Relaxed structures from a DFT study of a free-standing 0.67 nm thick (110) film of Rh (Fm-3m); 5 atomic layers, with 9.8 Cl atoms/nm² adsorbed in an ordered layer on the top face

They can include metastable forms, forms that only their symmetry keeps from distorting, and reference structures, such as a clean host or a free molecule. Many lattices were held, and may come from another functional.

A film (1 Cl and 5 Rh atoms), relaxed in PBEsol:
6
Lattice="2.6902 0 0 0 3.8045 0 0 0 20.4" pbc="T T F"
Rh 0.006 0.005 7.624
Rh 1.351 1.907 8.772
Rh 0.005 0.005 10.219
Rh 1.35 1.907 11.544
Rh 0.004 0.006 12.798
Cl 0.005 3.798 15.017

A film (1 Cl and 5 Rh atoms), relaxed in PBEsol:
6
Lattice="2.6902 0 0 0 3.8045 0 0 0 20.4" pbc="T T F"
Rh 0.042 0.003 7.606
Rh 1.387 1.905 8.765
Rh 0.042 0.003 10.16
Rh 1.387 1.905 11.465
Rh 0.042 0.003 12.797
Cl 0.042 1.905 14.241

A film (1 Cl and 5 Rh atoms), relaxed in r2SCAN:
6
Lattice="2.6902 0 0 0 3.8045 0 0 0 20.4" pbc="T T F"
Rh 0.042 0.003 7.559
Rh 1.387 1.905 8.73
Rh 0.042 0.003 10.139
Rh 1.387 1.905 11.47
Rh 0.042 0.003 12.816
Cl 0.042 1.905 14.32

A film (1 Cl and 5 Rh atoms, net moment 2.3 μB), relaxed in r2SCAN:
6
Lattice="2.6902 0 0 0 3.8045 0 0 0 20.4" pbc="T T F"
Rh 0.042 0.003 7.541
Rh 1.387 1.905 8.726
Rh 0.042 0.003 10.155
Rh 1.387 1.905 11.467
Rh 0.042 0.003 12.815
Cl 0.042 1.905 14.33

A film (1 Cl and 5 Rh atoms), relaxed in PBEsol:
6
Lattice="2.6902 0 0 0 3.8045 0 0 0 20.4" pbc="T T F"
Rh 0.007 0.158 7.592
Rh 1.352 2.06 8.724
Rh 0.007 0.158 10.164
Rh 1.352 2.06 11.446
Rh 0.007 0.158 12.752
Cl 1.352 0.158 14.65

A film (1 Cl and 5 Rh atoms), relaxed in r2SCAN:
6
Lattice="2.6902 0 0 0 3.8045 0 0 0 20.4" pbc="T T F"
Rh 0.007 0.158 7.548
Rh 1.352 2.06 8.694
Rh 0.007 0.158 10.153
Rh 1.352 2.06 11.458
Rh 0.007 0.158 12.776
Cl 1.352 0.158 14.697

A film (1 Cl and 5 Rh atoms, net moment 2 μB), relaxed in r2SCAN:
6
Lattice="2.6902 0 0 0 3.8045 0 0 0 20.4" pbc="T T F"
Rh 0.007 0.158 7.533
Rh 1.352 2.06 8.704
Rh 0.007 0.158 10.156
Rh 1.352 2.06 11.46
Rh 0.007 0.158 12.774
Cl 1.352 0.158 14.7
